Relaxed structures from a DFT study of the aqueous cleavage of the Si-N bond of SiH(OH)2-NHSiH3 (a cluster model of silicon nitride) by HF with H3O⁺; 3 further explicit waters, its parts already together

They can include metastable forms and fragments. Learned potentials proposed many of the starting structures.

The reactants' complex (1 F, 17 H, 1 N, 6 O and 2 Si atoms, charge +1, singlet), relaxed in B3LYP-D4 in a continuum of water:
27
pbc="F F F"
O -2.212 -0.311 0.574
Si -1.358 0.997 0.98
O -0.498 0.895 2.35
N -0.12 1.27 -0.36
Si 0.422 2.976 -0.732
F -0.966 -2.548 0.722
O 0.445 -2.113 -1.17
O 2.032 -0.549 0.199
O 0.773 -1.47 2.432
O -0.896 -0.341 -2.615
H -1.793 -1.223 0.63
H -2.208 2.191 0.997
H 0.014 0.057 2.521
H 0.731 0.7 -0.132
H -0.749 3.657 -1.315
H 1.543 2.856 -1.682
H 0.829 3.563 0.558
H -0.207 -2.359 -0.346
H -0.476 0.823 -1.238
H 1.17 -1.548 -0.752
H -0.067 -1.5 -1.78
H 2.993 -0.455 0.117
H 1.844 -0.887 1.107
H 0.137 -2.04 1.933
H 1.014 -1.952 3.238
H -0.556 -0.152 -3.505
H -1.84 -0.537 -2.732

The products' complex (1 F, 17 H, 1 N, 6 O and 2 Si atoms, charge +1, singlet), relaxed in B3LYP-D4 in a continuum of water:
27
pbc="F F F"
O -0.929 2.362 -1.026
Si -1.588 1.338 -2.095
O -1.412 -0.23 -1.686
N 1.207 -1.335 -1.19
Si 2.398 0.056 -1.211
F -3.177 1.65 -2.198
O 1.245 0.395 2.677
O 0.571 -1.927 1.466
O -1.877 -0.948 0.819
O -1.018 1.555 1.539
H 0.5 0.923 2.305
H -1.021 1.563 -3.425
H 1.508 -2.135 -1.763
H 1.043 -1.688 -0.212
H 2.444 0.524 -2.609
H 3.68 -0.506 -0.747
H 1.837 1.057 -0.291
H -0.952 2.141 -0.053
H 0.904 -1.146 1.984
H 2.047 0.794 2.307
H -1.677 -0.54 -0.769
H 0.27 -1.039 -1.537
H 0.807 -2.72 1.97
H -2.66 -1.449 1.092
H -1.085 -1.464 1.114
H -1.479 0.69 1.416
H -1.587 2.08 2.124

An intermediate (1 F, 17 H, 1 N, 6 O and 2 Si atoms, charge +1, singlet), relaxed in B3LYP-D4 in a continuum of water:
27
pbc="F F F"
O 1.624 -1.38 0.743
Si 0.412 -1.309 1.903
O -1.153 -1.718 1.46
N 0.013 0.519 1.163
Si 1.41 1.656 1.047
F 0.76 -2.855 2.525
O 1.297 -1.094 -1.956
O -0.637 2.517 -1.47
O -0.927 0.087 -2.339
O -2.575 -1.054 -0.763
H 2.2 -2.157 0.816
H 0.664 -0.65 3.198
H -1.41 -2.623 1.698
H -0.433 0.435 0.241
H 2.342 1.309 2.14
H 0.91 3.034 1.23
H 2.034 1.476 -0.275
H 1.443 -1.17 -0.98
H -3.303 -0.469 -0.5
H -0.719 0.915 1.765
H 2.04 -0.566 -2.288
H -0.824 1.052 -2.037
H -1.458 3.034 -1.515
H -0.016 -0.381 -2.192
H -1.61 -0.363 -1.707
H -2.093 -1.275 0.074
H 0.008 3.029 -1.983
